Relaxed surfaces of La2O3 (P-3m1)

Miller indices refer to the conventional cell with roughly a = 3.9 Å, c = 6.2 Å. A slab's termination, or an adsorbate's site, needn't be the most stable one. Unless it was free, the lattice is the bulk crystal's, which may come from another functional.

A (12-33) slab (20 La and 30 O atoms), relaxed in r2SCAN:
50
Lattice="7.2813 0 0 1.0635 10.3576 0 0 0 26.7639" pbc="T T F"
O 4.403 8.058 7.745
La 5.175 6.008 7.875
O 7.091 7.1 8.683
O 4.376 1.197 8.99
O 3.159 5.9 8.95
La 6.021 9.298 9.012
La 2.361 8.061 9.09
O 1.094 10.353 9.746
O 5.558 4.71 9.768
La 6.054 2.359 10.099
O 3.955 9.343 10.238
La 2.389 1.317 10.289
O 1.146 3.437 10.802
La 3.359 4.927 11.02
La 7.063 6.082 11.027
O 6.425 8.374 11.184
O 4.039 2.713 11.341
O 2.051 7.3 11.436
O 6.478 1.536 12.222
La 8.131 9.637 12.222
O 4.862 6.205 12.367
La 4.423 8.569 12.39
O 2.231 0.621 12.612
O 7.613 5.257 13.176
La 0.883 2.921 13.252
La 4.434 1.766 13.512
O 6.05 9.788 13.588
O 3.086 4.066 14.152
La 1.958 6.476 14.374
O 1.519 8.84 14.397
O 6.121 3.151 14.542
La 5.532 5.408 14.542
O 4.33 7.745 15.328
O 1.278 1.975 15.423
O 7.237 6.671 15.58
La 6.599 8.963 15.737
La 3.022 10.118 15.744
O 4.171 1.25 15.962
La 2.928 3.37 16.475
O 2.426 5.702 16.526
La 6.544 2.329 16.665
O 5.287 4.692 17.018
O 8.104 10.335 16.996
La 4.02 6.984 17.674
O 0.942 3.49 17.774
La 7.641 5.747 17.752
O 3.222 9.145 17.814
O 6.571 7.945 18.081
La 1.206 9.037 18.889
O 1.978 6.987 19.019

A (02-21) slab (28 La and 42 O atoms), relaxed in r2SCAN:
70
Lattice="7.8708 0 0 -1.9677 12.7175 0 0 0 27.1322" pbc="T T F"
O 5.946 4.141 7.93
O 1.936 4.151 7.947
O 0.013 0.486 8.276
La 1.798 1.891 8.619
La 6.083 1.882 8.604
La 3.949 4.974 8.733
La -0.002 5.171 8.833
O 3.943 2.561 9.321
O -0.001 2.934 9.546
O 3.866 10.753 9.489
O 0.072 10.771 9.576
O 1.935 6.896 9.687
O 5.93 6.862 9.669
La 3.93 8.53 10.196
La 5.893 11.769 10.22
La 0.008 8.551 10.302
La 1.99 11.702 10.41
O 1.94 1.022 10.988
O 5.937 1.01 10.956
O 3.936 4.915 11.044
O 5.864 9.471 11.109
O 0.003 5.057 11.204
O 2.013 9.481 11.189
La 3.944 2.595 11.731
La -0.005 2.659 11.863
La 1.997 5.933 12.035
La 5.878 5.942 12.034
O 2.005 3.558 12.727
O 5.867 3.569 12.722
O 3.944 7.7 12.683
O -0.011 7.851 12.701
O 1.974 11.844 12.744
O 5.899 11.868 12.72
La 5.894 9.516 13.421
La 1.975 9.477 13.502
La 1.96 0.079 13.63
La 5.913 0.039 13.711
O 3.946 1.705 14.431
O -0.009 1.855 14.449
O 1.93 5.998 14.405
O 5.939 5.987 14.41
O -0.006 10.429 14.388
O 3.94 10.405 14.412
La 1.939 3.622 15.097
La 5.928 3.613 15.099
La 3.941 6.896 15.269
La -0.008 6.96 15.402
O 1.923 0.074 15.943
O 3.932 4.499 15.928
O 5.942 0.084 16.024
O 0 4.641 16.088
O 1.996 8.534 16.144
O 5.869 8.546 16.176
La -0.022 10.571 16.722
La 3.927 1.004 16.83
La 0.005 1.025 16.936
La 3.945 10.504 16.913
O 2 2.659 17.445
O 5.876 2.694 17.464
O 3.937 6.622 17.586
O 1.895 11.502 17.556
O 5.973 11.52 17.643
O -0.008 6.994 17.811
La 3.937 4.385 18.299
La -0.013 4.581 18.4
La 2.137 7.664 18.513
La 5.723 7.674 18.528
O 3.923 9.07 18.856
O 1.999 5.405 19.186
O 5.861 5.414 19.202

A (12-32) slab (36 La and 54 O atoms), relaxed in r2SCAN:
90
Lattice="9.9739 0 0 -4.42 13.8756 0 0 0 26.3269" pbc="T T F"
O -0.208 11.845 7.799
La -1.053 9.8 7.947
O 1.802 4.708 7.978
O 0.574 0.308 8.337
La 0.801 2.641 8.282
La -1.834 13.267 8.933
O -0.858 4.298 8.996
La 0.263 6.244 8.971
O 7.04 0.05 9.084
O 4.77 6.82 9.07
O 1.036 9.325 9.065
O -1.521 7.95 9.241
O -2.493 10.978 9.19
O 3.038 2.114 9.319
La 3.673 4.777 9.317
La 1.647 11.819 9.269
La 3.431 8.518 10.039
La 5.573 1.6 10.094
La 9.02 0.036 10.229
O 2.165 6.509 10.223
La 6.712 6.668 10.247
O 3.904 11.013 10.339
O 0.109 13.387 10.27
O 0.198 2.131 10.446
O 5.943 4.118 10.404
La 8.633 3.722 11.202
O 5.581 8.557 11.185
La 6.283 10.786 11.152
O 7.524 1.644 11.349
O -0.568 6.178 11.355
La -0.032 8.936 11.395
O -2.76 13.267 11.417
O 3.174 4.179 11.549
O 1.061 11.015 11.476
La 2.164 2.081 11.726
O -1.619 10.473 12.277
O 2.672 8.49 12.364
La -0.411 12.619 12.395
La 1.763 5.823 12.469
O 6.455 6.131 12.538
O 4.287 13.11 12.54
O 4.664 1.549 12.558
O 0.523 3.779 12.748
La 5.202 4.125 12.839
La 3.032 11.093 12.774
La 5.01 7.886 13.488
La 7.18 0.918 13.553
O -0.284 8.232 13.579
O 3.757 5.88 13.789
O 5.548 10.462 13.768
O 1.505 12.777 13.787
La -1.524 6.188 13.857
La -3.771 13.267 13.932
O 1.857 1.538 14.05
O 7.541 3.521 13.963
La -1.925 9.93 14.601
O 7.038 7.832 14.777
O 9.151 0.996 14.851
La 0.271 3.075 14.932
O -1.422 12.62 14.91
O 0.806 5.833 14.972
O 2.688 10.367 14.978
O 4.631 3.454 15.142
La 1.58 8.289 15.125
La 3.929 1.225 15.175
O 4.269 7.893 15.923
O 0.04 9.88 15.881
O 6.309 0.998 15.988
La 3.5 5.343 16.08
O 8.047 5.502 16.103
La 1.192 11.975 16.098
O 5.683 12.5 16.057
La 4.639 10.411 16.232
La 6.781 3.493 16.287
La 6.54 7.234 17.01
O -2.8 9.898 17.008
La 8.566 0.192 17.058
O 2.731 1.033 17.137
O 1.759 4.061 17.086
O 3.172 11.961 17.243
O -0.797 2.686 17.262
O 5.442 5.191 17.256
O 1.097 7.713 17.331
La -0.024 5.767 17.356
La -2.347 12.619 17.394
La -0.563 9.37 18.045
O -0.336 11.703 17.99
O -1.563 7.303 18.349
La 1.291 2.211 18.38
O 0.446 0.166 18.528

A (10-10) slab (20 La and 30 O atoms), relaxed in r2SCAN:
50
Lattice="3.9354 0 0 0 12.2523 0 0 0 32.6807" pbc="T T F"
O 0 0.173 8.475
O 1.968 5.1 8.879
La 1.968 7.435 8.901
La 1.968 1.316 9.008
O 1.968 9.713 8.991
O 0 7.688 9.944
La 0 10.579 9.866
O 0 2.473 10.035
La 0 4.748 10.219
O 1.968 0.15 11.041
O 1.968 6.129 11.591
O 0 10.047 12.219
La 0 1.541 12.278
O 0 3.938 12.433
La 0 7.603 12.446
La 1.968 10.736 13.446
O 1.968 2.123 13.472
La 1.968 4.61 13.551
O 1.968 8.363 13.551
O 0 12.201 14.545
O 0 6.173 14.661
La 1.968 1.495 15.728
O 1.968 10.098 15.742
O 1.968 3.971 15.836
La 1.968 7.646 15.803
O 0 2.155 16.844
O 0 8.281 16.939
La 0 10.732 16.878
La 0 4.631 16.953
O 1.968 12.206 18.02
O 1.968 6.177 18.135
La 0 1.516 19.13
O 0 10.016 19.13
O 0 4.003 19.209
La 0 7.642 19.235
O 1.968 2.189 20.248
La 1.968 10.775 20.235
La 1.968 4.586 20.403
O 1.968 8.331 20.462
O 0 12.25 21.09
O 0 5.976 21.639
La 1.968 1.379 22.462
O 1.968 3.653 22.646
O 1.968 10.691 22.737
La 1.968 7.799 22.815
La 0 4.81 23.673
O 0 8.665 23.689
O 0 1.027 23.801
La 0 10.944 23.78
O 1.968 5.953 24.206
